Relaxed structures from a DFT study of Ca on Zn's site at the coherent twin boundary on (111) in ZnSe (F-43m)

They can include metastable forms and reference structures, such as a clean host or a free molecule. Learned potentials proposed many of the starting structures, and made any amorphous part.

A guest at one site (CaSe120Zn119), relaxed in r2SCAN:
240
Lattice="12.0207 -6.9402 0 0 13.8803 0 0 0 32.7394" pbc="T T T"
Se 5.998 -3.464 2.432
Se 9.977 -3.447 2.383
Se 0.004 0.002 2.426
Se 4.003 0.002 2.426
Se 8.002 0.008 2.432
Se 2.004 3.466 2.426
Se 6.051 3.493 2.383
Se 10.03 3.476 2.432
Se -0.001 6.926 2.432
Se 4.008 6.926 2.432
Se 8.026 6.948 2.432
Se 2.004 10.364 2.383
Zn 8.003 -4.619 3.246
Zn 11.975 -4.6 3.182
Zn 10.005 -1.151 3.246
Zn 4.053 2.34 3.182
Zn 8.025 2.321 3.246
Zn 6.023 5.789 3.245
Zn 0.001 9.24 3.245
Zn 4.006 9.24 3.246
Zn 2.004 12.67 3.182
Zn 6.003 -1.152 3.26
Zn 2.004 5.775 3.259
Zn 10.025 5.788 3.26
Se 11.797 -4.498 5.608
Se 4.231 2.443 5.608
Se 2.004 12.465 5.608
Se 5.996 -1.148 5.718
Se 9.974 -1.124 5.701
Se 8.064 2.335 5.701
Se 12.015 2.259 5.701
Se 2.004 5.766 5.718
Se 6.055 5.816 5.701
Se 10.033 5.792 5.718
Se 4.013 9.199 5.701
Se 7.964 9.276 5.701
Zn 7.998 -2.304 6.539
Zn 11.969 -2.256 6.533
Zn 6.087 1.173 6.533
Zn 10.018 1.157 6.549
Zn 8.03 4.636 6.539
Zn 11.997 4.553 6.533
Zn 4.06 4.685 6.533
Zn 2.004 8.079 6.539
Zn 6.011 8.097 6.549
Zn 9.941 8.113 6.533
Zn 4.031 11.493 6.533
Ca 2.004 1.157 6.564
Se 10.016 -5.778 8.998
Se 8.012 -2.312 8.999
Se 12.016 -2.314 8.998
Se 6.012 1.162 8.998
Se 10.018 1.157 9.006
Se 4.012 4.626 8.998
Se 8.016 4.628 8.999
Se 2.004 8.094 8.999
Se 6.011 8.097 9.006
Se 0.004 11.563 8.998
Se 4.004 11.563 8.998
Se 2.004 1.157 9.307
Zn 8.012 -4.624 9.825
Zn 6.008 -1.155 9.819
Zn 10.015 -1.156 9.825
Zn 8.016 2.316 9.825
Zn 2.004 5.781 9.819
Zn 6.014 5.784 9.825
Zn 10.02 5.785 9.819
Zn 0.002 9.251 9.825
Zn 4.006 9.251 9.825
Zn 11.979 -4.602 9.899
Zn 4.049 2.338 9.899
Zn 2.004 12.675 9.899
Se 8.009 -4.622 12.278
Se 11.994 -4.611 12.34
Se 6.007 -1.154 12.272
Se 10.011 -1.155 12.278
Se 4.035 2.329 12.34
Se 8.019 2.319 12.278
Se 2.004 5.779 12.272
Se 6.018 5.785 12.278
Se 10.021 5.786 12.272
Se 0.002 9.247 12.278
Se 4.005 9.247 12.278
Se 2.004 12.692 12.34
Zn 9.992 -3.455 13.128
Zn 4.009 -0.001 13.109
Zn 8.009 0.005 13.092
Zn 12.019 -0.007 13.092
Zn 2.004 3.473 13.109
Zn 6.036 3.485 13.128
Zn 10.024 3.472 13.092
Zn 4.009 6.933 13.092
Zn 8.019 6.945 13.092
Zn 12.019 6.939 13.109
Zn 2.004 10.381 13.128
Zn 6.004 10.412 13.092
Se 6.007 -3.469 15.546
Se 8.012 0.002 15.546
Se 10.021 3.471 15.546
Se -0.001 6.937 15.546
Se 4.008 6.937 15.546
Se 8.016 6.942 15.546
Se 10.006 -3.464 15.572
Se 4.009 -0.001 15.561
Se 2.004 3.472 15.561
Se 6.022 3.477 15.572
Se 12.019 6.939 15.561
Se 2.004 10.397 15.572
Zn 10.015 -5.782 16.372
Zn 8.002 -2.307 16.374
Zn 12.019 -2.312 16.372
Zn 2.004 1.157 16.371
Zn 6.012 1.158 16.372
Zn 10.017 1.157 16.361
Zn 4.009 4.628 16.372
Zn 8.026 4.633 16.374
Zn 2.004 8.083 16.374
Zn 6.01 8.097 16.361
Zn 0 11.565 16.372
Zn 4.007 11.565 16.372
Se 10.016 -5.783 18.823
Se 4.007 -2.315 18.823
Se 8.009 -2.311 18.824
Se 2.004 1.157 18.822
Se 6.012 1.157 18.823
Se 10.017 1.157 18.814
Se -0.001 4.628 18.823
Se 4.008 4.628 18.823
Se 8.019 4.629 18.824
Se 2.004 8.092 18.824
Se 6.01 8.097 18.814
Se 0 11.566 18.823
Zn 8.012 -4.626 19.633
Zn 2.003 -1.157 19.635
Zn 6.008 -1.155 19.639
Zn 10.016 -1.155 19.633
Zn -0.001 2.314 19.635
Zn 4.008 2.314 19.635
Zn 8.016 2.314 19.633
Zn 2.003 5.78 19.639
Zn 6.012 5.785 19.633
Zn 10.02 5.785 19.639
Zn 0 9.251 19.633
Zn 4.007 9.251 19.633
Se 8.013 -4.626 22.085
Se 2.004 -1.158 22.086
Se 6.01 -1.156 22.089
Se 10.017 -1.156 22.085
Se -0.001 2.314 22.086
Se 4.008 2.314 22.086
Se 8.015 2.314 22.085
Se 2.004 5.783 22.089
Se 6.011 5.784 22.085
Se 10.018 5.784 22.089
Se 0 9.253 22.085
Se 4.007 9.253 22.085
Zn 6.01 -3.471 22.906
Zn 10.016 -3.47 22.906
Zn 0.001 0.001 22.905
Zn 4.006 0.001 22.905
Zn 8.014 0.001 22.905
Zn 2.003 3.468 22.905
Zn 6.011 3.471 22.906
Zn 10.018 3.469 22.906
Zn -0.001 6.94 22.906
Zn 4.008 6.94 22.906
Zn 8.013 6.941 22.905
Zn 2.003 10.409 22.906
Se 6.01 -3.471 25.362
Se 10.017 -3.47 25.363
Se 0.002 0.001 25.361
Se 4.005 0.001 25.361
Se 8.014 0.001 25.362
Se 2.004 3.468 25.361
Se 6.011 3.47 25.364
Se 10.018 3.469 25.362
Se -0.001 6.94 25.362
Se 4.008 6.94 25.362
Se 8.014 6.941 25.362
Se 2.004 10.409 25.364
Zn 8.013 -4.627 26.18
Zn 2.004 -1.157 26.179
Zn 6.009 -1.156 26.173
Zn 10.017 -1.156 26.18
Zn 0 2.313 26.179
Zn 4.007 2.313 26.179
Zn 8.015 2.313 26.18
Zn 2.004 5.782 26.173
Zn 6.011 5.784 26.18
Zn 10.019 5.784 26.173
Zn 0 9.253 26.18
Zn 4.008 9.253 26.18
Se 8.012 -4.627 28.631
Se 2.004 -1.156 28.629
Se 6.007 -1.155 28.622
Se 10.016 -1.156 28.631
Se 0.001 2.313 28.629
Se 4.007 2.313 28.629
Se 8.016 2.314 28.631
Se 2.004 5.779 28.622
Se 6.012 5.785 28.631
Se 10.021 5.786 28.622
Se 0 9.252 28.631
Se 4.008 9.252 28.631
Zn 10.017 -5.784 29.441
Zn 4.007 -2.313 29.441
Zn 8.008 -2.31 29.436
Zn 2.004 1.157 29.445
Zn 6.011 1.156 29.441
Zn 0.001 4.627 29.441
Zn 4.007 4.627 29.441
Zn 8.02 4.63 29.436
Zn 2.004 8.089 29.436
Zn 0 11.567 29.441
Zn 10.017 1.157 29.451
Zn 6.011 8.097 29.451
Se 10.019 -5.782 31.892
Se 4.005 -2.313 31.892
Se 7.997 -2.303 31.885
Se 2.004 1.157 31.898
Se 6.009 1.159 31.892
Se 10.018 1.157 31.905
Se -0.001 4.625 31.892
Se 4.008 4.625 31.892
Se 8.032 4.637 31.885
Se 2.004 8.076 31.885
Se 6.011 8.097 31.905
Se 0.003 11.567 31.892
Zn 10 -3.46 32.68
Zn 0 -0.001 32.712
Zn 4.008 -0.001 32.712
Zn 8.009 0.005 32.718
Zn 12.019 -0.007 32.718
Zn 2.004 3.471 32.712
Zn 6.029 3.48 32.68
Zn 10.024 3.472 32.718
Zn 4.009 6.933 32.718
Zn 8.019 6.945 32.718
Zn 2.004 10.389 32.68
Zn 6.004 10.412 32.718

A guest at one site (CaSe120Zn119), relaxed in r2SCAN:
240
Lattice="12.0207 -6.9402 0 0 13.8803 0 0 0 32.7394" pbc="T T T"
Se 10.01 -3.463 2.421
Se 0.002 0.001 2.429
Se 4.007 0.006 2.441
Se 8.012 0.001 2.429
Se 12.011 0.003 2.421
Se 2.009 3.467 2.441
Se 6.005 3.467 2.441
Se 10.025 3.477 2.421
Se 4.007 6.938 2.429
Se 8.023 6.943 2.421
Se 2.006 10.401 2.421
Se 6.008 10.401 2.421
Zn 8.014 -4.627 3.243
Zn 12.01 -4.62 3.23
Zn 6.01 -1.169 3.23
Zn 10.014 -1.155 3.25
Zn 8.024 2.32 3.23
Zn 1.993 5.789 3.23
Zn 6.022 5.789 3.23
Zn 10.021 5.785 3.25
Zn 4.007 9.249 3.25
Zn 0 9.254 3.243
Zn 2.004 12.711 3.23
Zn 4.007 2.313 3.288
Se 8.014 -4.627 5.693
Se 11.995 -4.613 5.677
Se 6.011 -1.186 5.677
Se 10.013 -1.154 5.704
Se 8.039 2.327 5.677
Se 1.979 5.799 5.677
Se 6.035 5.799 5.677
Se 10.022 5.786 5.704
Se 4.007 9.248 5.704
Se 0 9.254 5.693
Se 2.003 12.695 5.677
Se 4.007 2.313 5.76
Zn 8.016 -2.32 6.528
Zn 12.015 -2.31 6.529
Zn 1.949 1.125 6.468
Zn 6.065 1.125 6.468
Zn 10.025 1.158 6.528
Zn 8.02 4.63 6.529
Zn 12.019 4.62 6.528
Zn 4.007 4.69 6.468
Zn 1.999 8.102 6.528
Zn 6.015 8.102 6.528
Zn 10.01 8.098 6.528
Zn 4.007 11.56 6.529
Se 1.743 1.006 8.892
Se 6.271 1.006 8.892
Se 4.007 4.928 8.892
Se 8.056 -2.351 8.988
Se 4.007 -2.302 8.992
Se 10.071 1.139 8.988
Se 0.01 4.621 8.991
Se 8.004 4.621 8.991
Se 11.978 4.589 8.988
Se 9.963 8.079 8.988
Se 1.992 8.153 8.988
Se 6.022 8.153 8.988
Ca 4.007 2.313 9.722
Zn 8.014 -4.627 9.838
Zn 11.935 -4.631 9.82
Zn 6.057 -1.229 9.82
Zn 10.028 -1.163 9.816
Zn 8.1 2.309 9.82
Zn 10.006 5.777 9.816
Zn 1.964 5.86 9.82
Zn 6.05 5.86 9.82
Zn 0 9.254 9.838
Zn 4.007 9.266 9.816
Zn 1.957 12.651 9.82
Se 8.014 -4.627 12.287
Se 12.018 -4.622 12.274
Se 6.008 -1.161 12.274
Se 10.017 -1.157 12.271
Se 8.017 2.318 12.274
Se 1.998 5.784 12.274
Se 6.016 5.783 12.274
Se 10.017 5.783 12.271
Se 0 9.253 12.287
Se 4.007 9.254 12.271
Se 2.006 12.719 12.274
Se 4.007 2.313 12.491
Zn 10.016 -3.467 13.1
Zn 0.001 0 13.088
Zn 8.013 0 13.088
Zn 12.018 -0.001 13.1
Zn 10.018 3.473 13.1
Zn 4.007 6.939 13.088
Zn 8.017 6.939 13.1
Zn 2.006 10.408 13.1
Zn 6.008 10.408 13.1
Zn 4.007 -0.03 13.152
Zn 1.978 3.485 13.152
Zn 6.036 3.485 13.152
Se 0.002 0.001 15.544
Se 8.011 0.001 15.544
Se 4.007 6.937 15.544
Se 10.014 -3.466 15.553
Se 4.007 -0.024 15.595
Se 12.015 0.001 15.553
Se 1.983 3.482 15.595
Se 6.031 3.482 15.595
Se 10.021 3.474 15.553
Se 8.019 6.941 15.553
Se 2.005 10.405 15.553
Se 6.008 10.405 15.553
Zn 10.022 -5.78 16.366
Zn 8.009 -2.312 16.366
Zn 12.002 -2.303 16.393
Zn 2.001 1.155 16.376
Zn 6.012 1.155 16.376
Zn 10.013 1.16 16.366
Zn 4.007 4.629 16.376
Zn 8.032 4.637 16.393
Zn 2.003 8.091 16.366
Zn 6.011 8.091 16.366
Zn 4.007 11.545 16.393
Zn 0.005 11.569 16.366
Se 10.019 -5.782 18.819
Se 8.011 -2.313 18.819
Se 12.013 -2.309 18.84
Se 2.002 1.155 18.829
Se 6.012 1.155 18.829
Se 10.015 1.158 18.819
Se 4.007 4.628 18.829
Se 8.022 4.631 18.84
Se 2.003 8.094 18.819
Se 6.011 8.094 18.819
Se 0.002 11.568 18.819
Se 4.007 11.557 18.84
Zn 8.014 -4.627 19.634
Zn 6.01 -1.158 19.642
Zn 10.009 -1.152 19.644
Zn -0.001 2.313 19.642
Zn 4.007 2.313 19.639
Zn 8.015 2.314 19.642
Zn 2.002 5.784 19.642
Zn 6.011 5.784 19.642
Zn 10.026 5.788 19.644
Zn 4.007 9.243 19.644
Zn 0 9.253 19.634
Zn 2.003 12.722 19.642
Se 8.014 -4.627 22.087
Se 2.003 -1.158 22.093
Se 6.011 -1.158 22.093
Se 10.014 -1.155 22.094
Se -0.001 2.313 22.093
Se 4.007 2.313 22.091
Se 8.014 2.313 22.093
Se 2.003 5.784 22.093
Se 6.011 5.784 22.093
Se 10.02 5.785 22.094
Se 4.007 9.249 22.094
Se 0 9.253 22.087
Zn 10.016 -3.47 22.91
Zn 0.002 0.001 22.915
Zn 4.007 0 22.911
Zn 8.012 0.001 22.915
Zn 2.003 3.47 22.911
Zn 6.01 3.47 22.911
Zn 10.018 3.47 22.91
Zn -0.001 6.941 22.91
Zn 4.007 6.938 22.915
Zn 8.015 6.941 22.91
Zn 2.003 10.409 22.91
Zn 6.011 10.409 22.91
Se 6.011 -3.47 25.368
Se 10.017 -3.471 25.368
Se 0 0 25.372
Se 4.007 0 25.369
Se 8.014 0 25.372
Se 2.004 3.47 25.369
Se 6.01 3.47 25.369
Se 10.017 3.47 25.368
Se 0 6.94 25.368
Se 4.007 6.94 25.372
Se 8.014 6.94 25.368
Se 2.003 10.41 25.368
Zn 8.014 -4.627 26.184
Zn 2.004 -1.157 26.185
Zn 6.01 -1.157 26.185
Zn 10.018 -1.157 26.185
Zn 0 2.314 26.185
Zn 4.007 2.313 26.186
Zn 8.014 2.314 26.185
Zn 2.003 5.783 26.185
Zn 6.011 5.783 26.185
Zn 10.016 5.783 26.185
Zn 0 9.253 26.184
Zn 4.007 9.254 26.185
Se 8.014 -4.627 28.635
Se 2.004 -1.156 28.636
Se 6.01 -1.156 28.636
Se 10.019 -1.158 28.636
Se 0.001 2.313 28.636
Se 4.007 2.313 28.637
Se 8.013 2.313 28.636
Se 2.004 5.782 28.636
Se 6.01 5.782 28.636
Se 10.015 5.782 28.636
Se 0 9.253 28.635
Se 4.007 9.255 28.636
Zn 10.018 -5.784 29.447
Zn 8.014 -2.313 29.447
Zn 10.017 1.156 29.447
Zn 2.004 8.096 29.447
Zn 6.01 8.096 29.447
Zn 0 11.567 29.447
Zn 4.007 -2.312 29.453
Zn 2.004 1.157 29.452
Zn 6.01 1.157 29.452
Zn 0.002 4.626 29.453
Zn 4.007 4.626 29.452
Zn 8.012 4.626 29.453
Se 10.019 -5.782 31.898
Se 4.007 -2.309 31.905
Se 8.012 -2.313 31.898
Se 2.004 1.157 31.905
Se 6.01 1.157 31.905
Se 10.015 1.158 31.898
Se 0.004 4.625 31.905
Se 4.007 4.626 31.905
Se 8.01 4.625 31.905
Se 2.003 8.094 31.898
Se 6.011 8.094 31.898
Se 0.002 11.568 31.898
Zn 10.015 -3.468 32.71
Zn -0.001 -0.001 32.717
Zn 4.007 0.005 32.726
Zn 8.015 -0.001 32.717
Zn 12.017 0.001 32.71
Zn 2.008 3.468 32.726
Zn 6.006 3.468 32.726
Zn 10.02 3.473 32.71
Zn 4.007 6.941 32.717
Zn 8.017 6.941 32.71
Zn 2.005 10.407 32.71
Zn 6.009 10.407 32.71

A guest at one site (CaSe120Zn119), relaxed in r2SCAN:
240
Lattice="12.0207 -6.9402 0 0 13.8803 0 0 0 32.7394" pbc="T T T"
Se 4.007 -0.265 2.335
Se 1.774 3.602 2.335
Se 6.24 3.603 2.335
Se 9.97 -3.45 2.431
Se 0.011 0.006 2.443
Se 8.003 0.006 2.443
Se 11.979 0.031 2.431
Se 10.066 3.491 2.431
Se 4.007 6.928 2.443
Se 8.056 6.971 2.431
Se 1.998 10.359 2.431
Se 6.017 10.359 2.431
Zn 8.014 -4.627 3.27
Zn 11.945 -4.617 3.257
Zn 6.041 -1.227 3.257
Zn 10.004 -1.149 3.265
Ca 4.007 2.314 3.264
Zn 8.09 2.323 3.257
Zn 1.957 5.844 3.257
Zn 6.057 5.845 3.257
Zn 10.031 5.791 3.265
Zn 4.007 9.238 3.265
Zn 0 9.253 3.27
Zn 1.974 12.653 3.257
Se 8.014 -4.627 5.722
Se 2.002 -1.156 5.717
Se 6.013 -1.156 5.717
Se 10.017 -1.156 5.719
Se 0 2.311 5.717
Se 8.014 2.311 5.717
Se 2.006 5.785 5.717
Se 6.009 5.785 5.717
Se 10.018 5.784 5.719
Se 0 9.254 5.722
Se 4.007 9.253 5.719
Se 4.007 2.313 6.005
Zn 10.017 -5.782 6.545
Zn 4.007 -2.312 6.544
Zn 8.014 -2.314 6.545
Zn 10.018 1.158 6.545
Zn 0.001 4.626 6.544
Zn 8.013 4.626 6.544
Zn 2.003 8.097 6.545
Zn 6.012 8.097 6.545
Zn 0.001 11.566 6.545
Zn 1.965 1.135 6.619
Zn 6.049 1.135 6.619
Zn 4.007 4.671 6.619
Se 4.007 -2.311 9.006
Se 8.016 -2.315 9.005
Se 10.021 1.156 9.005
Se 0.002 4.626 9.006
Se 8.012 4.626 9.006
Se 12.019 4.625 9.005
Se 2.003 8.1 9.005
Se 6.011 8.1 9.005
Se 10.014 8.096 9.005
Se 1.981 1.144 9.064
Se 6.033 1.144 9.064
Se 4.007 4.653 9.064
Zn 8.014 -4.627 9.824
Zn 12.003 -4.622 9.847
Zn 6.015 -1.175 9.847
Zn 10.019 -1.157 9.823
Zn 4.007 2.313 9.821
Zn 8.032 2.319 9.847
Zn 1.99 5.797 9.847
Zn 6.024 5.797 9.847
Zn 10.016 5.783 9.823
Zn 0 9.254 9.824
Zn 4.007 9.255 9.823
Zn 1.999 12.706 9.847
Se 8.014 -4.627 12.277
Se 12.015 -4.623 12.293
Se 6.01 -1.164 12.293
Se 10.015 -1.155 12.276
Se 4.007 2.313 12.281
Se 8.02 2.318 12.293
Se 1.997 5.787 12.293
Se 6.017 5.787 12.293
Se 10.019 5.785 12.276
Se 0 9.254 12.277
Se 4.007 9.251 12.276
Se 2.004 12.716 12.293
Zn 10.011 -3.465 13.1
Zn 0 0 13.097
Zn 4.007 0.001 13.098
Zn 8.014 0 13.097
Zn 12.014 0.003 13.1
Zn 2.005 3.469 13.098
Zn 6.009 3.469 13.098
Zn 10.024 3.475 13.1
Zn 4.007 6.94 13.097
Zn 8.021 6.944 13.1
Zn 2.004 10.402 13.1
Zn 6.01 10.402 13.1
Se 0 0 15.549
Se 4.007 0 15.55
Se 8.014 0 15.549
Se 2.003 3.47 15.55
Se 6.011 3.47 15.55
Se 4.007 6.94 15.549
Se 10.015 -3.468 15.551
Se 12.018 0.001 15.551
Se 10.02 3.472 15.551
Se 8.017 6.942 15.551
Se 2.004 10.407 15.551
Se 6.01 10.407 15.551
Zn 10.019 -5.782 16.365
Zn 4.007 -2.314 16.362
Zn 8.012 -2.313 16.365
Zn 2.004 1.157 16.363
Zn 6.01 1.157 16.363
Zn 10.016 1.158 16.365
Zn -0.001 4.627 16.362
Zn 4.007 4.627 16.363
Zn 8.015 4.627 16.362
Zn 2.003 8.095 16.365
Zn 6.011 8.095 16.365
Zn 0.002 11.568 16.365
Se 10.018 -5.783 18.816
Se 4.007 -2.314 18.813
Se 8.013 -2.313 18.816
Se 2.003 1.157 18.815
Se 6.011 1.157 18.815
Se 10.017 1.157 18.816
Se 0 4.627 18.813
Se 4.007 4.627 18.815
Se 8.014 4.627 18.813
Se 2.003 8.096 18.816
Se 6.01 8.096 18.816
Se 0.001 11.567 18.816
Zn 8.014 -4.627 19.629
Zn 2.005 -1.157 19.628
Zn 6.009 -1.157 19.628
Zn 10.017 -1.157 19.629
Zn 0 2.314 19.628
Zn 4.007 2.313 19.628
Zn 8.014 2.314 19.628
Zn 2.003 5.783 19.628
Zn 6.011 5.783 19.628
Zn 10.017 5.783 19.629
Zn 0 9.253 19.629
Zn 4.007 9.254 19.629
Se 8.014 -4.627 22.08
Se 2.005 -1.158 22.079
Se 6.009 -1.158 22.079
Se 10.018 -1.157 22.08
Se 0 2.315 22.079
Se 4.007 2.313 22.079
Se 8.014 2.315 22.079
Se 2.002 5.783 22.079
Se 6.012 5.783 22.079
Se 10.017 5.783 22.08
Se 0 9.253 22.08
Se 4.007 9.254 22.08
Zn 6.011 -3.471 22.901
Zn 10.016 -3.47 22.901
Zn 0.001 0.001 22.893
Zn 4.007 0 22.899
Zn 8.012 0.001 22.893
Zn 2.004 3.47 22.899
Zn 6.01 3.47 22.899
Zn 10.018 3.47 22.901
Zn 0 6.941 22.901
Zn 4.007 6.938 22.893
Zn 8.014 6.941 22.901
Zn 2.003 10.409 22.901
Se 0.004 0.002 25.349
Se 8.01 0.002 25.349
Se 4.007 6.935 25.349
Se 6.011 -3.472 25.358
Se 10.016 -3.47 25.358
Se 4.007 0 25.356
Se 2.004 3.47 25.356
Se 6.01 3.47 25.356
Se 10.019 3.47 25.358
Se -0.001 6.941 25.358
Se 8.015 6.941 25.358
Se 2.003 10.409 25.358
Zn 8.014 -4.627 26.179
Zn 2.003 -1.157 26.17
Zn 6.011 -1.157 26.17
Zn 10.011 -1.153 26.165
Zn 0 2.313 26.17
Zn 4.007 2.313 26.175
Zn 8.014 2.313 26.17
Zn 2.004 5.784 26.17
Zn 6.01 5.784 26.17
Zn 10.024 5.787 26.165
Zn 4.007 9.246 26.165
Zn 0 9.253 26.179
Se 8.014 -4.627 28.632
Se 2.006 -1.157 28.62
Se 6.008 -1.157 28.62
Se 10 -1.146 28.613
Se 0.001 2.315 28.62
Se 4.007 2.313 28.626
Se 8.013 2.315 28.62
Se 2.002 5.781 28.62
Se 6.012 5.781 28.62
Se 10.035 5.794 28.613
Se 4.007 9.233 28.613
Se 0 9.253 28.632
Zn 10.022 -5.779 29.445
Zn 8.007 -2.312 29.445
Zn 12.003 -2.303 29.407
Zn 2.003 1.156 29.44
Zn 6.011 1.156 29.44
Zn 10.013 1.162 29.445
Zn 4.007 4.628 29.44
Zn 8.032 4.637 29.407
Zn 2.002 8.09 29.445
Zn 6.013 8.09 29.445
Zn 4.007 11.545 29.407
Zn 0.007 11.568 29.445
Se 11.98 -2.29 31.85
Se 8.055 4.651 31.85
Se 4.007 11.519 31.85
Se 10.028 -5.775 31.9
Se 8.001 -2.308 31.9
Se 2.007 1.159 31.894
Se 6.007 1.159 31.894
Se 10.007 1.165 31.9
Se 4.007 4.622 31.894
Se 2.002 8.083 31.9
Se 6.013 8.083 31.9
Se 0.013 11.572 31.9
Zn 4.007 -0.055 32.649
Zn 1.956 3.498 32.649
Zn 6.059 3.498 32.649
Zn 10.007 -3.462 32.715
Zn 0.007 0.004 32.724
Zn 8.008 0.004 32.724
Zn 12.009 0.005 32.715
Zn 10.028 3.478 32.715
Zn 4.007 6.933 32.724
Zn 8.026 6.946 32.715
Zn 2.005 10.397 32.715
Zn 6.009 10.397 32.715
